Relaxed structures from a DFT study of Cu substituting for Al at the (112)[1-10] symmetric tilt grain boundary in θ-CuAl2

They can include metastable forms and reference structures, such as a clean host or a free molecule. Learned potentials proposed many of the starting structures, and made any amorphous part.

A periodic cell (91 Al and 47 Cu atoms), relaxed in r2SCAN with the first 26 atoms held:
138
Lattice="8.4873 4.8752 0 0 9.7504 0 0 0 24.1337" pbc="T T T"
Cu 2.206 10.492 0.028
Al 5.259 6.214 0.235
Cu 5.397 8.657 0.212
Al 5.373 11.349 0.301
Al 1.018 3.475 0.866
Al 1.043 8.431 1.056
Cu 7.33 7.245 1.544
Cu 3.241 7.186 1.645
Cu 7.439 12.091 1.563
Cu 3.236 2.311 1.651
Al 3.938 4.649 1.85
Al 6.684 4.675 1.794
Al 3.839 9.618 1.832
Al 6.823 9.653 1.849
Cu 1.075 7.252 22.241
Cu 5.279 7.357 22.188
Al 4.603 9.841 22.171
Cu 5.276 12.266 22.185
Cu 1.073 2.346 22.286
Al 7.438 8.477 22.813
Al 7.352 13.242 23.09
Al 3.236 3.047 23.456
Al 3.141 7.976 23.458
Al 8.261 5.855 23.911
Al 8.46 10.733 23.936
Cu 2.489 5.522 24.067
Al 1.085 1.113 2.41
Al 1.128 5.883 2.397
Al 5.322 7.29 3.092
Al 5.346 12.123 3.078
Cu 7.451 6.037 3.743
Al 2.42 3.53 3.828
Cu 3.228 5.999 3.82
Al 2.439 8.401 3.829
Al 8.248 8.423 3.792
Cu 3.22 10.891 3.833
Cu 7.489 10.921 3.805
Al 8.254 13.322 3.773
Al 5.348 4.729 4.463
Al 5.353 9.607 4.473
Al 1.094 1.219 5.223
Al 1.114 6.088 5.229
Cu 7.47 4.837 5.845
Al 4 2.37 5.9
Cu 3.224 4.795 5.912
Al 3.991 7.242 5.901
Al 6.711 7.271 5.87
Cu 3.233 9.686 5.901
Cu 7.472 9.705 5.882
Al 6.708 12.158 5.88
Al 1.101 8.437 6.532
Al 1.098 3.557 6.552
Al 5.353 4.891 7.291
Al 5.357 9.767 7.317
Al 8.251 6.12 7.926
Al 8.276 11.01 7.928
Cu 3.227 3.597 8.006
Al 2.455 6.048 7.99
Cu 3.221 8.471 7.981
Cu 7.482 8.495 7.972
Al 2.463 10.942 7.968
Cu 7.488 13.397 7.961
Al 5.347 7.225 8.628
Al 5.369 12.118 8.639
Al 1.119 8.829 9.336
Al 1.098 3.462 9.366
Al 6.708 4.964 9.868
Al 6.796 9.869 9.873
Al 3.951 9.674 10.016
Cu 3.227 2.308 10.115
Al 3.864 4.744 10.1
Cu 3.197 7.267 10.112
Cu 7.358 7.362 10.229
Cu 7.427 12.288 10.242
Al 1.042 6.099 10.563
Cu 1.087 1.495 11.303
Al 5.285 6.627 11.4
Al 5.238 11.55 11.409
Al 0.136 3.879 11.847
Al 0.287 8.857 11.818
Cu 6.084 9.073 12.034
Cu 6.316 4.089 12.107
Cu 3.005 5.915 12.205
Al 3.224 8.371 12.321
Al 3.058 3.213 12.36
Al 7.519 11.202 12.837
Al 7.49 6.249 12.933
Cu 1.159 7.412 13.621
Cu 1.037 2.567 13.711
Cu 5.28 7.439 13.721
Cu 5.247 12.32 13.721
Al 4.631 5.016 13.845
Al 1.82 9.995 13.821
Al 1.681 5 13.946
Al 4.565 9.973 13.893
Al 7.367 8.772 14.437
Al 7.405 13.569 14.439
Al 3.152 2.52 15.156
Al 3.174 7.358 15.154
Al 0.223 1.309 15.831
Al 0.227 6.229 15.846
Cu 1.036 8.616 15.793
Cu 0.989 3.72 15.881
Cu 5.267 3.757 15.884
Al 6.034 6.224 15.88
Cu 5.266 8.637 15.88
Al 6.054 11.109 15.887
Al 3.138 5.036 16.53
Al 3.142 9.906 16.52
Al 7.367 8.544 17.29
Al 7.391 13.422 17.266
Al 1.783 2.476 17.937
Cu 1.015 4.928 17.934
Al 1.776 7.361 17.921
Cu 1.016 9.794 17.905
Cu 5.255 4.943 17.968
Al 4.492 7.387 17.96
Cu 5.26 9.832 17.974
Al 4.492 12.262 17.961
Al 7.384 6.192 18.583
Al 7.386 11.076 18.592
Al 3.136 4.856 19.368
Al 3.131 9.732 19.35
Cu 1.005 1.236 20.01
Al 0.204 3.617 19.992
Al 6.04 3.684 20.049
Cu 1.006 6.119 20.013
Al 0.219 8.504 19.99
Cu 5.26 6.152 20.051
Al 6.03 8.569 20.064
Cu 5.261 11.015 20.07
Al 3.127 2.502 20.689
Al 3.132 7.395 20.682
Al 7.385 5.943 21.374
Al 7.397 10.927 21.399
Al 1.725 4.75 21.91
Al 1.756 9.657 21.92
Al 4.546 4.928 22.078

A periodic cell (91 Al and 47 Cu atoms), relaxed in r2SCAN with the first 26 atoms held:
138
Lattice="8.4873 4.8752 0 0 9.7504 0 0 0 24.1337" pbc="T T T"
Cu 2.206 10.492 0.028
Al 5.259 6.214 0.235
Cu 5.397 8.657 0.212
Al 5.373 11.349 0.301
Al 1.018 3.475 0.866
Al 1.043 8.431 1.056
Cu 7.33 7.245 1.544
Cu 3.241 7.186 1.645
Cu 7.439 12.091 1.563
Cu 3.236 2.311 1.651
Al 3.938 4.649 1.85
Al 6.684 4.675 1.794
Al 3.839 9.618 1.832
Al 6.823 9.653 1.849
Cu 1.075 7.252 22.241
Cu 5.279 7.357 22.188
Al 4.603 9.841 22.171
Cu 5.276 12.266 22.185
Cu 1.073 2.346 22.286
Al 7.438 8.477 22.813
Al 7.352 13.242 23.09
Al 3.236 3.047 23.456
Al 3.141 7.976 23.458
Al 8.261 5.855 23.911
Al 8.46 10.733 23.936
Cu 2.489 5.522 24.067
Al 1.086 1.111 2.41
Al 1.131 5.885 2.398
Al 5.324 7.295 3.092
Al 5.345 12.127 3.078
Cu 7.453 6.041 3.745
Al 2.425 3.536 3.834
Cu 3.233 6.003 3.82
Al 2.441 8.406 3.832
Al 8.252 8.429 3.789
Cu 3.221 10.895 3.837
Cu 7.489 10.928 3.8
Al 8.255 13.328 3.773
Al 5.351 4.732 4.467
Al 5.35 9.612 4.472
Al 1.096 1.229 5.225
Al 1.118 6.097 5.229
Cu 7.477 4.846 5.85
Al 3.996 2.379 5.914
Cu 3.232 4.81 5.917
Al 3.997 7.252 5.907
Al 6.716 7.281 5.867
Cu 3.227 9.695 5.91
Cu 7.473 9.721 5.872
Al 6.706 12.164 5.877
Al 1.107 3.573 6.548
Al 1.108 8.443 6.534
Al 5.36 4.905 7.299
Al 5.35 9.788 7.309
Al 8.277 6.135 7.934
Cu 7.489 8.526 7.948
Al 8.289 11.024 7.933
Cu 7.484 13.404 7.95
Cu 3.225 3.625 8.017
Al 2.465 6.071 8.01
Cu 3.233 8.484 7.996
Al 2.455 10.952 8.002
Al 5.357 7.238 8.622
Al 5.352 12.133 8.645
Al 1.111 8.677 9.33
Al 1.096 3.741 9.378
Al 6.762 4.974 9.879
Al 6.77 9.882 9.853
Al 3.967 9.708 10.024
Cu 3.217 2.361 10.133
Al 3.899 4.79 10.121
Cu 3.214 7.263 10.13
Cu 7.422 7.377 10.138
Cu 7.422 12.282 10.185
Al 1.044 6.171 10.86
Al 1.117 1.402 11.058
Al 5.384 6.656 11.412
Al 5.291 11.583 11.428
Al 0.193 8.756 11.854
Al 8.423 8.777 11.883
Cu 5.925 9.13 11.99
Cu 6.274 4.129 12.116
Cu 3.121 5.979 12.302
Al 3.231 8.416 12.3
Al 3.103 3.278 12.37
Cu 7.52 11.143 12.674
Al 7.412 6.14 13.271
Cu 1.013 2.532 13.614
Cu 1.176 7.373 13.588
Cu 5.25 7.45 13.723
Cu 5.205 12.312 13.729
Al 1.588 4.976 13.846
Al 1.772 9.945 13.842
Al 4.648 5.005 13.91
Al 4.514 9.992 13.922
Al 7.317 8.929 14.397
Al 7.409 13.289 14.414
Al 3.112 2.506 15.139
Al 3.163 7.329 15.142
Al 0.233 1.302 15.838
Cu 0.976 3.716 15.836
Cu 1.026 8.579 15.793
Cu 5.264 3.727 15.898
Al 0.241 6.197 15.85
Al 6.039 6.228 15.904
Cu 5.255 8.635 15.879
Al 6.043 11.098 15.915
Al 3.131 5.011 16.526
Al 3.125 9.89 16.52
Al 7.367 8.543 17.267
Al 7.391 13.409 17.262
Al 1.771 2.471 17.917
Cu 1.013 4.91 17.928
Al 1.774 7.346 17.92
Cu 1.008 9.78 17.901
Cu 5.258 4.934 17.966
Al 4.488 7.379 17.963
Cu 5.249 9.822 17.98
Al 4.476 12.254 17.974
Al 7.382 6.19 18.582
Al 7.383 11.063 18.592
Al 3.136 4.851 19.363
Al 3.124 9.726 19.352
Cu 1.003 1.231 20.005
Al 0.202 3.612 19.987
Al 6.039 3.68 20.049
Cu 1.004 6.112 20.01
Cu 5.262 6.148 20.05
Al 0.216 8.498 19.989
Al 6.028 8.563 20.061
Cu 5.258 11.011 20.072
Al 3.125 2.5 20.687
Al 3.131 7.389 20.682
Al 7.386 5.939 21.374
Al 7.396 10.927 21.398
Al 1.727 4.748 21.908
Al 1.751 9.655 21.921
Al 4.549 4.926 22.079

A periodic cell (91 Al and 47 Cu atoms), relaxed in r2SCAN with the first 26 atoms held:
138
Lattice="8.4873 4.8752 0 0 9.7504 0 0 0 24.1337" pbc="T T T"
Cu 2.206 10.492 0.028
Al 5.259 6.214 0.235
Cu 5.397 8.657 0.212
Al 5.373 11.349 0.301
Al 1.018 3.475 0.866
Al 1.043 8.431 1.056
Cu 7.33 7.245 1.544
Cu 3.241 7.186 1.645
Cu 7.439 12.091 1.563
Cu 3.236 2.311 1.651
Al 3.938 4.649 1.85
Al 6.684 4.675 1.794
Al 3.839 9.618 1.832
Al 6.823 9.653 1.849
Cu 1.075 7.252 22.241
Cu 5.279 7.357 22.188
Al 4.603 9.841 22.171
Cu 5.276 12.266 22.185
Cu 1.073 2.346 22.286
Al 7.438 8.477 22.813
Al 7.352 13.242 23.09
Al 3.236 3.047 23.456
Al 3.141 7.976 23.458
Al 8.261 5.855 23.911
Al 8.46 10.733 23.936
Cu 2.489 5.522 24.067
Al 1.087 1.111 2.413
Al 1.129 5.883 2.4
Al 5.322 7.303 3.091
Al 5.347 12.133 3.079
Cu 7.449 6.051 3.745
Al 2.423 3.545 3.834
Cu 3.231 6.012 3.82
Al 2.441 8.416 3.833
Al 8.25 8.438 3.795
Cu 3.224 10.905 3.838
Cu 7.488 10.936 3.804
Al 8.254 13.338 3.775
Al 5.35 4.742 4.469
Al 5.354 9.619 4.477
Al 1.096 1.248 5.224
Al 1.115 6.114 5.234
Al 3.995 2.401 5.913
Cu 3.228 4.83 5.92
Cu 7.476 4.868 5.852
Al 3.998 7.269 5.907
Al 6.718 7.301 5.881
Cu 3.231 9.714 5.91
Cu 7.472 9.737 5.885
Al 6.705 12.184 5.877
Al 1.101 8.462 6.529
Al 1.101 3.586 6.551
Al 5.357 4.946 7.304
Al 5.355 9.813 7.323
Al 8.27 6.167 7.946
Cu 3.228 3.652 8.02
Al 2.457 6.098 8.008
Cu 3.228 8.511 7.987
Cu 7.485 8.549 7.981
Al 2.45 10.987 7.993
Al 8.274 11.051 7.951
Cu 7.475 13.436 7.955
Al 5.372 7.278 8.646
Al 5.355 12.162 8.64
Al 1.102 8.754 9.309
Al 1.094 3.737 9.363
Al 6.736 5.025 9.876
Al 6.771 9.91 9.891
Al 3.934 9.74 10.013
Cu 3.212 2.399 10.138
Al 3.897 4.816 10.121
Cu 3.225 7.313 10.121
Cu 7.396 12.328 10.218
Cu 7.439 7.434 10.254
Al 1.048 6.24 10.724
Al 1.156 1.445 11.089
Al 5.329 6.702 11.406
Al 5.231 11.602 11.418
Al 0.24 8.807 11.842
Al 0.187 4.011 11.95
Cu 6.291 4.15 12.105
Cu 6.148 9.111 12.088
Cu 3.054 6.001 12.262
Al 3.238 8.439 12.305
Al 3.067 3.35 12.399
Al 7.468 11.204 12.929
Al 7.453 6.249 13.059
Cu 1.166 7.364 13.564
Cu 1.05 2.531 13.672
Cu 5.263 7.459 13.726
Cu 5.261 12.335 13.731
Al 4.63 5.024 13.888
Al 1.817 9.959 13.867
Al 4.572 9.994 13.92
Cu 1.967 4.943 14.106
Al 7.394 8.757 14.469
Al 7.416 13.552 14.461
Al 3.146 2.516 15.137
Al 3.148 7.295 15.095
Al 0.351 6.131 15.728
Al 0.219 1.272 15.832
Cu 1.041 8.571 15.793
Cu 0.982 3.641 15.894
Cu 5.281 3.727 15.902
Al 6.028 6.213 15.892
Cu 5.256 8.621 15.883
Al 6.127 11.091 15.897
Al 3.123 4.984 16.539
Al 3.137 9.884 16.514
Al 7.368 8.52 17.293
Al 7.4 13.388 17.275
Al 1.786 2.447 17.941
Cu 1.008 4.896 17.935
Al 1.758 7.323 17.905
Cu 1.015 9.761 17.906
Cu 5.254 4.922 17.972
Al 4.478 7.364 17.955
Cu 5.257 9.812 17.968
Al 4.494 12.24 17.961
Al 7.381 6.167 18.586
Al 7.388 11.046 18.59
Al 3.13 9.718 19.347
Al 3.133 4.839 19.367
Cu 1.002 1.218 20.008
Al 0.204 3.6 19.996
Al 6.042 3.669 20.048
Cu 1.005 6.102 20.011
Cu 5.256 6.141 20.049
Al 0.219 8.486 19.991
Al 6.027 8.556 20.061
Cu 5.26 11 20.069
Al 3.126 2.488 20.686
Al 3.129 7.383 20.679
Al 7.383 5.94 21.377
Al 7.396 10.93 21.399
Al 1.726 4.745 21.91
Al 1.753 9.653 21.922
Al 4.549 4.924 22.078

A periodic cell (91 Al and 47 Cu atoms), relaxed in r2SCAN with the first 26 atoms held:
138
Lattice="8.4873 4.8752 0 0 9.7504 0 0 0 24.1337" pbc="T T T"
Cu 2.206 10.492 0.028
Al 5.259 6.214 0.235
Cu 5.397 8.657 0.212
Al 5.373 11.349 0.301
Al 1.018 3.475 0.866
Al 1.043 8.431 1.056
Cu 7.33 7.245 1.544
Cu 3.241 7.186 1.645
Cu 7.439 12.091 1.563
Cu 3.236 2.311 1.651
Al 3.938 4.649 1.85
Al 6.684 4.675 1.794
Al 3.839 9.618 1.832
Al 6.823 9.653 1.849
Cu 1.075 7.252 22.241
Cu 5.279 7.357 22.188
Al 4.603 9.841 22.171
Cu 5.276 12.266 22.185
Cu 1.073 2.346 22.286
Al 7.438 8.477 22.813
Al 7.352 13.242 23.09
Al 3.236 3.047 23.456
Al 3.141 7.976 23.458
Al 8.261 5.855 23.911
Al 8.46 10.733 23.936
Cu 2.489 5.522 24.067
Al 1.09 1.112 2.412
Al 1.132 5.884 2.397
Al 5.323 7.292 3.092
Al 5.348 12.127 3.079
Cu 7.455 6.04 3.744
Al 2.426 3.534 3.835
Cu 3.232 6.002 3.82
Al 2.445 8.406 3.835
Al 8.254 8.426 3.789
Cu 3.228 10.893 3.839
Cu 7.493 10.927 3.8
Al 8.259 13.328 3.769
Al 5.354 4.734 4.464
Al 5.356 9.609 4.475
Al 1.103 1.227 5.224
Al 1.12 6.095 5.232
Cu 7.482 4.846 5.846
Al 4.003 2.379 5.914
Cu 3.232 4.809 5.918
Al 3.999 7.248 5.909
Al 6.718 7.28 5.873
Cu 3.238 9.692 5.912
Cu 7.479 9.715 5.872
Al 6.713 12.16 5.869
Al 1.116 8.446 6.537
Al 1.114 3.568 6.553
Al 5.362 4.912 7.288
Al 5.363 9.776 7.318
Al 8.29 6.135 7.924
Al 8.294 11.018 7.935
Cu 7.497 13.398 7.936
Cu 3.24 3.624 8.023
Al 2.467 6.066 8.014
Cu 3.231 8.483 7.998
Cu 7.497 8.525 7.958
Al 2.466 10.952 8
Al 5.361 7.244 8.637
Al 5.366 12.125 8.624
Al 1.107 3.736 9.378
Al 1.114 8.691 9.36
Al 6.736 4.974 9.83
Al 6.805 9.877 9.879
Al 3.975 9.707 10.016
Cu 3.222 2.36 10.133
Al 3.918 4.791 10.133
Cu 3.222 7.261 10.129
Cu 7.441 7.359 10.149
Cu 7.431 12.287 10.177
Al 1.038 6.188 10.907
Al 1.154 1.395 11.086
Al 5.396 6.67 11.414
Al 5.3 11.589 11.403
Al 8.456 8.731 11.901
Al 0.102 8.819 11.866
Cu 6.14 4.183 12.036
Cu 5.975 9.121 12.03
Cu 3.14 6.009 12.316
Al 3.175 8.445 12.278
Al 3.147 3.287 12.377
Cu 7.509 6.217 12.829
Al 7.413 11.072 13.158
Cu 1.077 2.539 13.627
Cu 1.102 7.389 13.579
Cu 5.172 7.435 13.707
Cu 5.259 12.327 13.734
Al 1.74 9.958 13.833
Al 1.619 4.976 13.861
Al 4.63 5.018 13.931
Al 4.512 9.984 13.927
Al 7.34 8.501 14.438
Al 7.357 13.742 14.394
Al 3.14 2.502 15.141
Al 3.117 7.338 15.14
Al 0.218 1.318 15.823
Cu 0.997 3.706 15.848
Al 0.238 6.201 15.837
Cu 0.991 8.604 15.784
Cu 5.265 3.743 15.906
Al 6.027 6.231 15.913
Cu 5.236 8.618 15.877
Al 6.059 11.092 15.891
Al 3.124 5.021 16.531
Al 3.121 9.89 16.518
Al 7.363 8.542 17.273
Al 7.385 13.416 17.259
Al 1.776 2.468 17.926
Cu 1.005 4.912 17.922
Al 1.758 7.357 17.909
Cu 1.007 9.79 17.903
Cu 5.247 4.94 17.979
Al 4.473 7.381 17.971
Cu 5.251 9.82 17.968
Al 4.486 12.252 17.966
Al 7.378 6.192 18.583
Al 7.378 11.067 18.589
Al 3.124 9.728 19.349
Al 3.128 4.851 19.367
Cu 1.002 1.234 20.009
Al 0.2 3.615 19.986
Al 6.038 3.679 20.049
Cu 1.001 6.113 20.005
Al 0.215 8.5 19.987
Cu 5.257 6.15 20.056
Al 6.025 8.566 20.061
Cu 5.257 11.01 20.067
Al 3.125 2.5 20.687
Al 3.128 7.391 20.681
Al 7.384 5.94 21.375
Al 7.395 10.926 21.397
Al 1.721 4.748 21.909
Al 1.755 9.656 21.919
Al 4.545 4.927 22.08

A periodic cell (91 Al and 47 Cu atoms), relaxed in r2SCAN with the first 26 atoms held:
138
Lattice="8.4873 4.8752 0 0 9.7504 0 0 0 24.1337" pbc="T T T"
Cu 2.206 10.492 0.028
Al 5.259 6.214 0.235
Cu 5.397 8.657 0.212
Al 5.373 11.349 0.301
Al 1.018 3.475 0.866
Al 1.043 8.431 1.056
Cu 7.33 7.245 1.544
Cu 3.241 7.186 1.645
Cu 7.439 12.091 1.563
Cu 3.236 2.311 1.651
Al 3.938 4.649 1.85
Al 6.684 4.675 1.794
Al 3.839 9.618 1.832
Al 6.823 9.653 1.849
Cu 1.075 7.252 22.241
Cu 5.279 7.357 22.188
Al 4.603 9.841 22.171
Cu 5.276 12.266 22.185
Cu 1.073 2.346 22.286
Al 7.438 8.477 22.813
Al 7.352 13.242 23.09
Al 3.236 3.047 23.456
Al 3.141 7.976 23.458
Al 8.261 5.855 23.911
Al 8.46 10.733 23.936
Cu 2.489 5.522 24.067
Al 1.087 1.109 2.411
Al 1.133 5.886 2.396
Al 5.322 7.301 3.093
Al 5.346 12.137 3.078
Cu 7.449 6.048 3.744
Al 2.424 3.547 3.837
Cu 3.23 6.017 3.817
Al 2.44 8.419 3.833
Al 8.252 8.435 3.788
Cu 3.224 10.906 3.838
Cu 7.491 10.939 3.796
Al 8.255 13.338 3.771
Al 5.348 4.743 4.469
Al 5.35 9.623 4.474
Al 1.095 1.244 5.221
Al 1.114 6.119 5.234
Al 3.993 2.409 5.912
Cu 3.227 4.845 5.917
Cu 7.475 4.862 5.852
Al 3.988 7.273 5.914
Al 6.706 7.297 5.864
Cu 3.221 9.715 5.913
Cu 7.478 9.734 5.864
Al 6.711 12.173 5.871
Al 1.11 3.594 6.548
Al 1.103 8.459 6.549
Al 5.359 4.938 7.301
Al 5.353 9.812 7.301
Al 8.285 6.15 7.916
Cu 7.482 8.556 7.945
Cu 7.482 13.408 7.947
Cu 3.229 3.673 8.016
Al 2.442 6.119 8.029
Cu 3.22 8.524 8.004
Al 2.464 10.988 8
Al 8.224 11.001 7.987
Al 5.352 7.295 8.619
Al 5.346 12.151 8.601
Al 1.108 3.797 9.37
Al 1.093 8.658 9.357
Al 6.757 5.014 9.845
Al 6.656 9.778 9.974
Cu 3.197 2.438 10.123
Al 3.991 4.914 10.069
Cu 7.492 7.379 10.089
Al 3.901 9.766 10.07
Cu 3.223 7.354 10.176
Cu 7.412 12.223 10.156
Al 1.1 1.327 10.945
Al 1.074 6.172 10.869
Al 5.321 11.657 11.348
Al 5.43 6.954 11.354
Al 8.47 13.634 11.843
Al 8.398 8.743 11.876
Cu 5.984 4.328 12.015
Al 3.143 3.599 12.272
Cu 3.163 6.103 12.345
Al 3.373 8.521 12.458
Cu 3.23 10.96 12.484
Al 7.47 11.097 12.984
Al 7.427 6.193 13.111
Cu 5.316 9.864 13.497
Cu 1.092 2.539 13.565
Cu 1.119 7.414 13.568
Cu 5.261 7.371 13.727
Cu 5.223 12.346 13.669
Al 1.524 9.872 13.813
Al 1.584 5.014 13.877
Al 4.558 5.015 14.042
Al 7.355 8.683 14.494
Al 7.355 13.513 14.481
Al 3.14 2.424 15.086
Al 3.137 7.302 15.155
Cu 1 3.683 15.836
Cu 1.02 8.562 15.83
Cu 5.206 8.601 15.84
Al 5.956 11.021 15.777
Al 0.238 1.301 15.862
Cu 5.258 3.674 15.915
Al 0.181 6.188 15.879
Al 6.066 6.204 15.917
Al 3.117 4.972 16.537
Al 3.121 9.881 16.514
Al 7.357 8.524 17.277
Al 7.377 13.383 17.296
Al 1.785 2.45 17.928
Cu 1.01 4.886 17.931
Al 1.765 7.33 17.931
Cu 1.006 9.767 17.924
Cu 5.25 4.919 17.969
Al 4.484 7.36 17.953
Cu 5.25 9.793 17.951
Al 4.494 12.223 17.973
Al 7.379 6.176 18.588
Al 7.376 11.035 18.589
Al 3.128 9.718 19.343
Al 3.134 4.838 19.371
Cu 1.003 1.223 20.017
Al 0.201 3.598 19.989
Al 6.039 3.668 20.049
Cu 1.004 6.097 20.013
Al 0.216 8.482 20.001
Cu 5.257 6.136 20.053
Al 6.022 8.551 20.052
Cu 5.259 10.993 20.062
Al 3.129 2.488 20.69
Al 3.132 7.378 20.684
Al 7.381 5.945 21.376
Al 7.394 10.929 21.398
Al 1.726 4.743 21.911
Al 1.752 9.653 21.923
Al 4.555 4.922 22.082

A periodic cell (92 Al and 46 Cu atoms), relaxed in r2SCAN with the first 26 atoms held:
138
Lattice="8.4873 4.8752 0 0 9.7504 0 0 0 24.1337" pbc="T T T"
Cu 2.206 10.492 0.028
Al 5.259 6.214 0.235
Cu 5.397 8.657 0.212
Al 5.373 11.349 0.301
Al 1.018 3.475 0.866
Al 1.043 8.431 1.056
Cu 7.33 7.245 1.544
Cu 3.241 7.186 1.645
Cu 7.439 12.091 1.563
Cu 3.236 2.311 1.651
Al 3.938 4.649 1.85
Al 6.684 4.675 1.794
Al 3.839 9.618 1.832
Al 6.823 9.653 1.849
Cu 1.075 7.252 22.241
Cu 5.279 7.357 22.188
Al 4.603 9.841 22.171
Cu 5.276 12.266 22.185
Cu 1.073 2.346 22.286
Al 7.438 8.477 22.813
Al 7.352 13.242 23.09
Al 3.236 3.047 23.456
Al 3.141 7.976 23.458
Al 8.261 5.855 23.911
Al 8.46 10.733 23.936
Cu 2.489 5.522 24.067
Al 1.088 1.107 2.409
Al 1.132 5.882 2.394
Al 5.327 7.303 3.092
Al 5.349 12.133 3.079
Cu 7.453 6.049 3.745
Al 2.427 3.546 3.825
Cu 3.236 6.019 3.808
Al 2.441 8.42 3.831
Al 8.257 8.435 3.789
Cu 3.227 10.904 3.836
Cu 7.497 10.935 3.799
Al 8.258 13.337 3.77
Al 5.357 4.741 4.461
Al 5.36 9.62 4.47
Al 1.101 1.238 5.217
Al 1.122 6.115 5.223
Cu 7.486 4.857 5.85
Al 4.013 2.402 5.893
Cu 3.236 4.838 5.892
Al 4.005 7.275 5.898
Al 6.721 7.292 5.872
Cu 3.24 9.714 5.912
Cu 7.487 9.725 5.877
Al 6.718 12.169 5.87
Al 1.111 3.579 6.541
Al 1.132 8.461 6.538
Al 5.376 4.955 7.281
Al 5.37 9.817 7.296
Al 8.297 6.148 7.928
Al 8.305 11.019 7.93
Cu 7.515 13.405 7.937
Cu 3.23 3.636 7.968
Al 2.46 6.138 7.975
Cu 3.26 8.52 8.011
Cu 7.489 8.535 7.977
Al 2.467 10.988 7.995
Al 5.376 7.276 8.702
Al 5.383 12.186 8.662
Al 1.116 3.769 9.362
Al 1.15 8.655 9.351
Al 6.739 9.958 9.845
Al 3.958 4.959 9.87
Al 6.85 4.956 9.867
Al 3.997 9.837 9.984
Cu 3.311 2.447 10.174
Cu 7.441 7.343 10.182
Cu 3.314 7.376 10.222
Cu 7.493 12.249 10.177
Al 1.102 1.314 10.829
Al 1.126 6.19 10.858
Al 5.459 3.28 11.457
Cu 5.411 6.017 11.477
Al 5.63 8.445 11.561
Al 2.525 3.865 11.938
Al 0.013 8.784 11.879
Al 8.357 8.801 11.913
Al 3.093 8.576 12.408
Cu 3.097 6.185 12.455
Al 3.46 11.174 12.503
Al 7.331 11.151 12.757
Al 7.423 6.205 12.977
Cu 1.076 2.59 13.603
Cu 1.047 7.401 13.618
Cu 5.219 9.784 13.631
Al 4.693 4.858 13.731
Cu 5.178 7.295 13.674
Cu 5.296 12.233 13.722
Al 1.475 9.949 13.894
Al 1.669 5.059 14.059
Al 7.336 8.649 14.501
Al 7.382 13.515 14.484
Al 3.125 2.455 15.184
Al 3.113 7.302 15.152
Cu 5.239 3.699 15.85
Al 5.985 6.153 15.848
Cu 5.197 8.541 15.842
Al 5.948 10.985 15.825
Al 0.154 1.322 15.936
Cu 0.968 3.683 15.885
Al 0.14 6.21 15.939
Cu 0.997 8.579 15.857
Al 3.11 9.855 16.51
Al 3.109 4.989 16.555
Al 7.331 8.513 17.299
Al 7.358 13.393 17.301
Cu 5.234 4.901 17.949
Al 4.472 7.342 17.947
Al 4.489 12.215 17.948
Al 1.777 2.454 17.952
Cu 0.992 4.892 17.96
Al 1.755 7.335 17.95
Cu 0.998 9.769 17.95
Cu 5.228 9.778 17.953
Al 7.363 6.167 18.6
Al 7.355 11.037 18.594
Al 3.123 4.836 19.375
Al 3.119 9.709 19.351
Cu 0.996 1.226 20.03
Al 0.191 3.598 20.005
Al 6.024 3.663 20.038
Cu 0.989 6.101 20.029
Cu 5.247 6.129 20.043
Al 0.206 8.486 20.016
Al 6.01 8.546 20.051
Cu 5.244 10.99 20.062
Al 3.125 2.486 20.696
Al 3.13 7.374 20.689
Al 7.369 5.943 21.38
Al 7.381 10.932 21.401
Al 1.719 4.741 21.918
Al 1.752 9.652 21.928
Al 4.547 4.923 22.077
